Relaxed structures: amorphous Zn56Si30Sn14 oxide

A learned potential made each cell by melting and quenching, and DFT then relaxed it at 0 K.

A cell of the glass, with its volume free (O59Si12Sn6Zn23), relaxed in r2SCAN+rVV10:
100
Lattice="10.5764 0 0 0 10.5764 0 0 0 10.5764" pbc="T T T"
Zn 9.043 4.498 0.03
O 8.39 6.326 0.047
O 0.251 1.691 0.074
O 5.265 2.55 0.062
O 7.684 1.169 0.351
O 4.213 8.27 0.509
Zn 9.735 7.647 0.685
O 8.509 9.126 0.664
O 3.235 3.765 1.021
Sn 1.692 5.167 1.033
Zn 6.737 6.405 0.987
O 2.312 0.635 1.242
Zn 3.897 1.828 1.41
O 0.603 6.852 1.598
O 8.827 3.714 1.75
O 5.758 10.093 1.66
Zn 10.324 2.493 1.919
Si 4.95 8.72 1.895
Sn 7.779 10.363 2.053
O 3.229 5.989 2.215
O 6.542 4.861 2.255
O 5.892 7.484 2.365
O 9.78 0.74 2.487
Zn 0.933 10.43 2.519
O 0.944 3.917 2.571
Sn 4.523 4.501 2.652
Si 8.01 4.49 2.914
O 3.619 8.887 2.892
O 4.757 2.564 2.956
Zn 2.219 7.41 3.017
O 8.45 8.836 3.342
Zn 10.26 7.08 3.39
O 0.954 8.828 3.424
O 7.297 0.885 3.61
O 8.769 5.759 3.583
O 7.807 3.413 4.093
Si 1.171 4.407 4.155
O 1.25 6.01 4.226
O 3.474 0.512 4.321
Zn 5.497 1.262 4.26
Zn 9.095 1.069 4.386
Zn 5.87 7.2 4.4
Si 3.912 9.538 4.421
O 4.83 5.429 4.482
O 2.637 3.665 4.569
O 5.439 9.147 4.556
Si 8.481 8.569 4.935
Zn 2.123 1.708 5.05
O 0.023 3.705 5.035
O 0.406 0.776 5.083
O 9.925 7.845 5.304
Zn 0.788 9.292 5.316
O 7.485 7.413 5.495
O 2.858 8.768 5.485
O 5.687 3.054 5.601
Si 7.307 3.237 5.594
Zn 8.955 6.026 5.703
O 8.472 9.968 5.774
Sn 4.042 4.322 5.994
O 5.416 0.533 6.233
O 8.104 1.933 6.187
O 5.158 7.289 6.442
O 7.871 4.455 6.515
O 2.936 2.344 6.83
Zn 10.022 3.823 6.831
O 2.721 5.604 6.777
Zn 10.23 0.763 6.925
Sn 3.227 7.473 6.939
Sn 7.158 0.241 7.051
O 0.738 9.791 7.272
Zn 4.8 1.9 7.444
O 10.103 5.623 7.475
O 0.376 2.404 7.803
Si 6.013 7.598 7.798
O 4.936 3.983 7.878
O 6.784 9.01 8.081
Si 1.975 2.517 8.179
Zn 6.76 4.52 8.199
O 1.714 7.668 8.2
O 8.816 0.367 8.305
O 7.006 6.436 8.263
Zn 1.273 5.54 8.545
O 6.252 1.293 8.636
Si 0.696 8.882 8.588
Zn 8.928 6.491 8.694
O 4.53 7.578 8.69
O 2.369 3.889 8.863
O 9.867 8.184 9.04
O 2.428 1.283 9.167
Zn 8.273 9.402 9.413
O 7.708 3.312 9.515
Zn 9.231 1.663 9.666
Zn 4.153 4.052 9.809
O 1.082 9.765 9.926
Si 6.657 2.062 10.032
O 2.652 6.25 10.087
O 0.295 4.821 10.206
Si 4.101 6.939 10.198
Si 1.522 0.693 10.393
O 5.189 5.771 10.476

A cell of the glass, with its volume free (O59Si12Sn6Zn23), relaxed in r2SCAN+rVV10:
100
Lattice="10.7905 0 0 0 10.7905 0 0 0 10.7905" pbc="T T T"
Sn 3.689 7.311 0.028
Si 10.658 1.842 0.586
O 9.311 6.248 0.611
O 0.679 3.214 0.702
Si 7.655 6.11 0.762
O 10.365 8.853 0.834
Zn 5.952 9.15 0.864
O 5.221 1.674 1.132
O 2.932 5.888 1.195
Sn 10.62 4.869 1.297
Si 4.069 2.822 1.409
O 7.328 10.219 1.501
O 7.497 4.728 1.563
O 7.139 7.451 1.571
O 4.463 8.236 1.67
Zn 8.642 8.907 1.876
O 1.831 10.348 1.934
Zn 6.789 1.139 2.026
O 10.474 1.106 2.027
O 4.869 4.138 1.969
O 2.878 2.537 2.454
Zn 0.352 8.243 2.62
Si 2.448 6.222 2.71
O 9.739 3.871 2.779
Si 0.74 0.275 2.946
O 1.02 5.41 2.863
O 2.102 7.761 3.063
Zn 3.468 9.286 3.118
O 7.677 2.148 3.339
Zn 5.963 7.5 3.256
O 9.4 7.672 3.267
Sn 7.841 4.222 3.493
Si 4.797 4.67 3.487
O 10.668 9.886 3.648
O 3.558 5.674 3.746
O 4.062 0.262 3.773
O 6.174 5.461 3.8
O 1.305 1.141 4.211
Zn 0.323 3.919 4.183
Sn 3.192 1.968 4.364
O 4.816 8.564 4.406
O 4.717 3.385 4.455
Si 8.748 7.144 4.649
O 8.929 5.527 4.666
O 7.28 7.749 4.811
Sn 8.265 1.616 5.219
O 1.914 3.492 5.317
O 9.945 2.755 5.364
Zn 4.968 10.486 5.359
Zn 10.626 9.386 5.486
O 7.451 3.499 5.592
O 6.522 0.974 5.838
Zn 0.383 1.461 6.013
O 9.588 7.681 6.007
Zn 5.69 7.95 5.993
O 9.451 0.155 6.105
O 3.945 1.628 6.202
Zn 5.547 2.966 6.193
Zn 9.13 4.354 6.43
O 1.37 9.241 6.556
Si 1.888 4.373 6.731
O 3.078 5.513 6.737
O 0.369 4.938 6.78
O 5.447 9.623 7.113
O 8.151 5.879 7.379
O 1.352 0.925 7.499
O 5.312 6.847 7.504
Si 9.027 7.243 7.543
Zn 6.333 0.524 7.713
O 5.237 4.255 7.751
Si 4.305 5.612 7.808
Si 1.298 10.125 7.877
Zn 3.093 1.805 7.951
Zn 9.102 10.251 8.014
O 2.181 3.547 8.125
O 8.108 8.495 8.082
O 9.337 3.435 8.416
O 10.238 6.923 8.528
O 8.057 0.987 8.559
Zn 6.975 4.845 8.593
Zn 4.305 9.866 8.632
Zn 10.6 4.932 8.682
O 4.754 1.033 8.765
Zn 6.477 7.731 8.849
O 10.785 9.751 8.835
O 2.469 9.979 9.028
Si 8.451 2.399 9.313
O 3.71 5.886 9.339
O 7.039 3.154 9.59
O 5.094 8.581 9.936
Zn 5.346 2.358 9.983
Zn 2.366 4.381 10.039
O 6.966 6.183 10.071
O 0.739 5.437 10.322
Zn 10.736 7.354 10.299
O 0.808 0.975 10.411
O 9.169 2.062 10.742
O 3.621 3.117 10.664
O 1.862 8.053 10.68
Sn 1.156 9.899 10.765

A cell of the glass, with its volume free (O59Si13Sn5Zn23), relaxed in r2SCAN+rVV10:
100
Lattice="10.7079 0 0 0 10.7079 0 0 0 10.7079" pbc="T T T"
Zn 3.824 6.868 0.133
O 9.046 0.238 0.242
O 1.766 6.918 0.447
O 9.284 3.209 0.496
O 4.375 8.839 0.46
O 6.3 1.657 0.712
Zn 0.585 8.51 0.817
Si 1.225 5.447 0.885
Si 5.631 3.076 0.972
O 10.32 5.648 0.978
O 1.222 1.901 1.135
O 6.998 9.193 1.057
O 2.035 9.825 1.086
O 3.999 3.035 1.152
O 7.791 5.466 1.164
Si 9.205 4.551 1.407
Sn 7.47 0.307 1.522
Zn 10.197 1.738 1.67
O 4.245 6.11 2.048
Zn 5.343 9.1 2.131
O 1.729 4.936 2.335
O 6.119 3.813 2.38
Zn 6.163 5.873 2.37
Zn 3.551 4.326 2.533
O 0.128 9.081 2.618
O 8.696 1.257 2.785
O 9.267 4.189 2.971
Zn 1.963 9.864 3.054
O 6.184 0.006 3.183
O 5.978 7.548 3.399
O 3.831 9.321 3.496
Zn 7.608 3.441 3.592
Zn 3.865 7.286 3.581
O 8.263 8.892 3.847
Zn 1.022 5.345 4.064
O 2.885 1.11 4.206
Sn 10.155 8.376 4.309
Zn 7.677 0.833 4.439
O 1.164 3.344 4.485
Si 6.955 8.243 4.529
Sn 4.696 0.107 4.635
O 3.743 3.624 4.607
O 5.747 1.986 4.709
O 10.334 6.431 4.738
O 2.561 6.528 4.809
Si 2.496 2.525 4.944
O 1.391 8.91 4.926
Zn 10.134 2.834 5.024
O 6.215 4.709 4.977
O 8.303 2.691 5.227
Si 5.243 3.386 5.345
O 6.085 9.278 5.444
O 7.377 7.022 5.496
Si 2.202 7.793 5.814
O 8.003 0.24 6.219
Si 6.85 5.681 6.204
O 0.031 1.493 6.328
O 9.707 8.651 6.283
O 3.604 8.373 6.353
O 2.469 2.304 6.557
O 4.692 0.339 6.664
Zn 10.177 6.79 6.69
Zn 9.849 10.495 6.695
O 8.26 5.092 6.761
O 5.256 3.363 6.932
Zn 7.842 2.121 7.104
O 1.359 7.358 7.175
Si 1.299 1.456 7.366
O 5.777 5.95 7.358
Sn 6.598 10.123 7.394
O 1.674 10.587 7.464
Zn 3.501 9.886 7.718
Zn 4.475 7.341 7.772
O 10.46 5.453 8.1
Zn 4.85 1.791 8.182
Si 8.995 4.749 8.185
O 6.644 1.181 8.34
O 8.985 3.159 8.28
Zn 4.578 4.594 8.405
Zn 0.96 8.955 8.407
O 5.327 8.98 8.403
O 9.758 0.367 8.565
O 1.091 2.148 8.836
Zn 1.609 5.734 8.791
O 3.495 6.13 8.949
O 7.865 9.309 8.936
O 3.761 3.024 9.077
O 8.104 5.487 9.313
O 2.666 8.945 9.315
Zn 9.942 2.127 9.612
Si 9.194 9.986 9.611
O 10.336 8.825 9.842
O 3.509 0.599 10.131
Zn 6.3 8.611 10.075
Sn 2.483 2.407 10.446
O 6.056 4.099 10.427
O 1.664 4.429 10.4
Si 6.963 5.463 10.428
O 5.959 6.701 10.438
Si 3.141 9.803 10.624

A cell of the glass, with its volume free (O59Si12Sn6Zn23), relaxed in r2SCAN+rVV10:
100
Lattice="10.83 0 0 0 10.83 0 0 0 10.83" pbc="T T T"
O 2.391 1.354 0.027
O 9.822 0.819 0.371
Zn 5.762 6.977 0.369
O 4.254 5.93 0.516
O 5.138 1.373 0.771
Zn 5.883 10.478 0.767
O 6.532 3.672 0.952
O 10.818 6.079 1.456
Zn 1.599 4.579 1.644
Si 5.482 2.621 1.726
O 0.822 2.87 1.678
O 7.089 7.053 1.665
O 0.449 9.966 1.733
Si 9.808 10.779 1.735
Zn 2.749 2.007 1.816
O 8.561 9.75 1.768
Zn 1.622 7.419 1.851
O 4.08 3.392 2.036
Zn 7.63 5.29 2.057
O 5.745 9.397 2.292
O 2.761 9.045 2.551
O 2.567 5.748 2.685
Sn 7.547 8.513 2.909
Si 1.589 10.137 2.896
O 9.761 0.916 3.024
Zn 10.21 2.78 3.032
O 8.972 4.266 2.996
O 2.281 0.752 3.14
Zn 4.426 5.084 3.099
O 6.111 2.159 3.16
Zn 10.126 5.857 3.322
O 6.29 5.12 3.722
Sn 4.46 8.875 3.746
O 0.81 7.365 3.775
O 9.004 7.44 3.751
Zn 7.385 3.529 4.047
O 4.07 7.054 4.258
O 0.824 9.932 4.311
Zn 5.044 1.24 4.552
O 6.399 8.419 4.608
Sn 2.219 6.172 4.655
O 0.491 4.993 4.782
Sn 10.319 8.535 4.844
O 0.27 2.412 4.852
O 3.486 4.574 4.969
O 4.074 10.336 4.986
Zn 9.826 0.791 5.07
Zn 1.892 1.023 5.117
O 8.398 2.32 5.126
O 8.877 9.902 5.171
Zn 6.209 6.388 5.267
O 3.545 2.033 5.506
O 6.423 0.728 5.823
Si 0.363 3.733 5.823
Zn 7.129 9.694 6.012
Si 3.283 3.494 6.157
Si 7.469 1.843 6.347
O 0.706 0.266 6.473
O 10.357 7.595 6.523
O 2.214 6.664 6.556
O 1.743 3.566 6.674
O 7.614 6.199 6.653
O 4.958 6.567 6.824
O 6.644 3.168 6.861
O 9.998 4.02 6.882
Zn 4.102 10.194 6.935
Zn 9.42 5.94 7.088
Si 3.535 6.994 7.438
O 8.409 1.244 7.531
O 4.186 3.769 7.483
O 5.967 9.636 7.599
O 3.426 8.572 7.798
Si 1.251 0.253 7.981
O 2.88 0.51 8.032
Si 5.588 3.284 8.094
Zn 6.445 6.388 8.095
Zn 0.298 8.08 8.164
Zn 9.644 2.677 8.282
O 0.381 1.409 8.742
O 5.476 1.86 8.842
O 1.022 9.669 8.823
O 3.391 6.215 8.855
O 10.241 6.546 8.884
Zn 7.363 0.992 9.202
O 6.205 4.443 9.159
Si 5.903 9.296 9.176
O 6.117 7.707 9.471
Zn 2.754 9.07 9.612
Zn 3.911 1.085 9.701
O 8.06 2.676 9.752
O 10.51 3.579 9.876
O 4.542 9.855 9.979
O 7.03 10.158 10.015
Si 7.324 3.952 10.336
Si 2.965 6.178 10.401
Sn 10.423 5.444 10.457
O 1.792 5.054 10.582
Sn 0.514 1.965 10.666
O 8.308 5.176 10.742
O 2.243 7.619 10.799

A cell of the glass, with its volume free (O59Si12Sn6Zn23), relaxed in r2SCAN+rVV10:
100
Lattice="10.7418 0 0 0 10.7418 0 0 0 10.7418" pbc="T T T"
O 7.832 1.038 0.029
Zn 1.464 4.072 0.04
Si 8.065 2.642 0.208
Zn 10.308 6.409 0.387
Zn 0.593 9.051 0.402
O 6.563 9.27 0.598
O 9.394 8.79 0.805
Zn 5.035 3.247 0.87
O 6.905 3.532 0.918
Zn 9.25 10.72 0.902
Zn 5.353 7.4 0.95
O 3.582 1.271 1.197
O 9.343 2.756 1.21
O 3.391 7.005 1.211
Zn 7.328 5.398 1.445
O 1.258 2.856 1.54
O 8.991 6.198 1.942
Si 10.598 2.294 2.123
Si 6.347 9.904 2.091
O 10.498 0.692 2.335
O 0.903 5.463 2.269
O 1.149 8.681 2.289
O 5.865 0.673 2.366
O 5.689 5.905 2.371
Zn 8.951 8.094 2.537
O 5.094 8.848 2.465
O 4.754 3.484 2.75
Sn 2.069 6.981 2.841
O 7.724 9.658 2.916
Zn 2.011 3.846 3.137
Sn 4.195 1.491 3.189
Zn 9.964 5.042 3.202
Zn 1.165 10.341 3.264
Si 4.827 5.031 3.43
O 3.216 5.362 3.515
O 3.174 10.445 3.478
O 10.388 3.061 3.61
Si 4.175 9.201 3.775
O 2.541 2.234 4.06
O 3.303 7.923 4.199
O 9.569 8.474 4.346
Zn 8.455 10.092 4.675
O 0.973 6.943 4.754
O 5.265 9.604 4.835
O 5.452 5.143 4.92
O 9.306 5.844 4.876
O 0.427 0.095 5.014
O 5.114 1.745 5.022
O 8.602 1.293 5.222
Si 10.157 7.211 5.152
Sn 10.553 1.95 5.418
O 7.307 3.579 5.866
Zn 7.748 5.447 6.021
Zn 2.446 7.547 5.967
Zn 2.845 1.946 6.056
Sn 5.546 0.202 6.239
O 1.146 3.094 6.206
Zn 5.337 3.523 6.153
O 7.391 9.774 6.241
Si 7.911 2.214 6.444
Zn 0.805 9.902 6.621
Zn 5.105 6.22 6.683
O 6.864 7.138 6.739
Zn 2.091 4.694 6.762
O 10.08 7.593 6.751
O 3.257 6.179 6.911
O 3.668 0.374 6.988
O 3.62 3.408 7.042
O 9.376 2.616 7.117
O 6.783 1.426 7.308
Si 6.884 8.655 7.308
O 2.07 8.795 7.39
O 5.296 9.143 7.465
O 0.381 0.596 7.726
O 0.451 5.382 7.79
O 8.736 5.411 7.84
O 5.717 4.831 7.973
Si 9.993 6.517 7.993
Sn 3.576 9.611 8.419
Sn 10.036 3.81 8.633
Zn 4.042 4.279 8.734
O 7.52 9.054 8.74
Zn 7.138 5.234 9.124
Si 0.815 0.928 9.224
O 0.732 2.551 9.37
O 9.699 7.274 9.351
O 2.437 0.554 9.52
O 8.234 3.364 9.502
O 3.723 7.966 9.601
O 4.776 0.076 9.694
Zn 6.703 10.517 9.78
O 4.191 2.724 9.985
O 2.881 5.284 10.015
O 10.458 4.704 10.35
Zn 8.082 8.005 10.283
O 0.096 0.035 10.357
Si 3.752 1.19 10.354
Si 2.786 6.894 10.417
O 1.251 7.363 10.517
O 6.827 6.488 10.585

A cell of the glass, with its volume free (O59Si13Sn5Zn23), relaxed in r2SCAN+rVV10:
100
Lattice="10.9581 0 0 0 10.9581 0 0 0 10.9581" pbc="T T T"
Sn 8.643 10.031 0.026
Zn 10.442 1.732 0.051
Zn 3.782 7.717 0.294
Zn 6.568 6.003 0.451
O 4.476 9.624 0.474
O 7.37 0.5 0.567
O 8.467 5.909 0.571
Si 9.141 7.381 0.819
Si 7.201 2.013 1.044
Zn 1.446 6.596 1.303
O 8.738 2.566 1.414
O 5.047 6.481 1.543
O 10.563 7.36 1.541
O 7.994 8.407 1.474
Zn 3.017 3.569 1.6
O 9.824 10.257 1.648
O 2.371 8.237 1.734
O 1.483 4.718 1.802
Zn 3.33 9.973 2.011
Zn 0.614 9.155 2.061
O 1.604 10.867 2.113
O 0.078 2.026 2.152
O 6.266 2.151 2.365
Si 9.701 2.878 2.689
O 10.061 4.459 2.781
O 2.745 2.112 2.908
Si 5.019 5.692 2.948
Si 1.368 1.249 2.958
O 4.023 4.457 3.06
Si 0.66 4.83 3.216
Sn 8.778 9.377 3.189
O 6.585 5.145 3.343
Zn 5.721 0.575 3.43
O 4.324 10.311 3.592
O 7.481 10.707 3.67
Zn 7.004 3.292 3.817
O 0.908 6.298 3.771
O 8.556 7.445 3.869
O 10.656 9.061 3.935
O 8.983 2.51 4.089
O 4.929 6.777 4.181
O 1.062 3.704 4.315
Zn 3.013 3.407 4.413
Zn 4.441 8.678 4.436
O 0.882 1.021 4.492
Zn 10.422 7.167 4.521
Sn 6.965 6.709 4.709
Zn 8.025 0.949 5.145
O 6.357 1.96 5.097
Zn 0.274 10.337 5.279
O 6.435 8.493 5.394
Zn 0.069 2.498 5.588
O 9.411 10.933 5.856
O 3.879 3.603 6.138
O 7.528 5.389 6.067
O 9.942 6.592 6.328
O 4.053 8.571 6.372
Zn 5.685 2.84 6.572
Si 5.616 8.648 6.83
O 1.356 3.619 6.948
Si 8.959 5.461 6.926
O 9.598 3.982 6.981
O 0.786 9.766 7.064
O 6.05 10.133 7.305
O 10.781 1.614 7.413
Si 2.889 3.695 7.424
Zn 10.825 7.963 7.489
Zn 2.523 8.974 7.589
O 6.228 7.499 7.792
O 9.253 8.979 7.79
Sn 9.847 10.864 7.816
O 1.537 7.252 8.066
O 6.172 3.631 8.178
Zn 6.287 5.614 8.203
O 7.752 0.891 8.298
O 3.225 2.393 8.372
Sn 10.951 3.321 8.408
O 2.983 5.02 8.372
O 8.46 5.893 8.456
Zn 7.978 7.926 8.715
Si 6.584 10.773 8.69
Zn 7.673 2.689 9.084
Si 1.853 6.029 9.071
O 3.691 9.19 9.057
O 0.413 5.179 9.279
O 5.289 0.415 9.462
O 7.205 9.577 9.616
O 9.46 3.198 9.768
O 9.958 0.169 9.891
Si 2.682 2.045 9.884
O 5.499 5.693 9.94
O 1.093 2.418 9.98
Zn 5.11 3.82 10
Si 4.091 10.378 10.039
Zn 9.441 5.146 10.052
O 2.862 0.493 10.265
O 9.301 8.113 10.32
O 2.425 6.49 10.505
O 3.575 3.014 10.843
O 6.719 2.999 10.816
